Relaxed crystal structures

BN (Fmm2), relaxed in vdW-DF-cx:
{"group": "Fmm2", "cell": {"a": 2.515, "b": 6.505, "c": 4.348}, "sites": [["B", "4a", 0, 0, 0], ["N", "4a", 0, 0, 0.3336]]}

BN (P63mc), relaxed in vdW-DF-cx:
{"group": "P6_3mc", "cell": {"a": 2.551, "c": 4.22}, "sites": [["B", "2b", "1/3", "2/3", 0], ["N", "2b", "1/3", "2/3", 0.3744]]}

BN (F-43m), relaxed in vdW-DF-cx:
{"group": "F-43m", "cell": {"a": 3.62}, "sites": [["B", "4a", 0, 0, 0], ["N", "4c", 0.25, 0.25, 0.25]]}

BN (P63/mmc), relaxed in vdW-DF-cx:
{"group": "P6_3/mmc", "cell": {"a": 2.514, "c": 6.439}, "sites": [["B", "2c", "1/3", "2/3", 0.25], ["N", "2d", "1/3", "2/3", 0.75]]}

BN (R3m), relaxed in vdW-DF-cx:
{"group": "R3m", "cell": {"a": 2.554, "c": 18.931}, "sites": [["B", "3a", 0, 0, 0], ["B", "3a", 0, 0, 0.2221], ["B", "3a", 0, 0, 0.7773], ["N", "3a", 0, 0, 0.0828], ["N", "3a", 0, 0, 0.3056], ["N", "3a", 0, 0, 0.8608]]}

BN (R3m), relaxed in vdW-DF-cx:
{"group": "R3m", "cell": {"a": 2.553, "c": 31.593}, "sites": [["B", "3a", 0, 0, 0], ["B", "3a", 0, 0, 0.1336], ["B", "3a", 0, 0, 0.267], ["B", "3a", 0, 0, 0.4001], ["B", "3a", 0, 0, 0.5337], ["N", "3a", 0, 0, 0.05], ["N", "3a", 0, 0, 0.1836], ["N", "3a", 0, 0, 0.3167], ["N", "3a", 0, 0, 0.4502], ["N", "3a", 0, 0, 0.5838]]}

BN (P42/mnm), relaxed in vdW-DF-cx:
{"group": "P4_2/mnm", "cell": {"a": 4.416, "c": 2.548}, "sites": [["B", "4g", 0.3256, 0.6744, 0], ["N", "4f", 0.3124, 0.3124, 0]]}
